Relaxed crystal structures

Sb4Te3Se3 (R3m), relaxed in r2SCAN+rVV10:
{"group": "R3m", "cell": {"a": 4.157, "c": 60.203}, "sites": [["Se", "3a", 0, 0, 0], ["Sb", "3a", 0, 0, 0.6964], ["Te", "3a", 0, 0, 0.3922], ["Te", "3a", 0, 0, 0.1111], ["Sb", "3a", 0, 0, 0.8069], ["Se", "3a", 0, 0, 0.5038], ["Sb", "3a", 0, 0, 0.2005], ["Se", "3a", 0, 0, 0.8918], ["Te", "3a", 0, 0, 0.6075], ["Sb", "3a", 0, 0, 0.3031]]}

BiSb3Se6 (Pmc21), relaxed in r2SCAN+rVV10:
{"group": "Pmc2_1", "cell": {"a": 4.016, "b": 11.594, "c": 12.056}, "sites": [["Sb", "2a", 0, 0.077, 0], ["Sb", "2a", 0, 0.2854, 0.3218], ["Bi", "2b", 0.5, 0.2159, 0.6178], ["Sb", "2b", 0.5, 0.4234, 0.9331], ["Se", "2a", 0, 0.0528, 0.6823], ["Se", "2a", 0, 0.3841, 0.5164], ["Se", "2b", 0.5, 0.1224, 0.4121], ["Se", "2a", 0, 0.3028, 0.839], ["Se", "2b", 0.5, 0.1963, 0.0929], ["Se", "2b", 0.5, 0.4422, 0.2548]]}
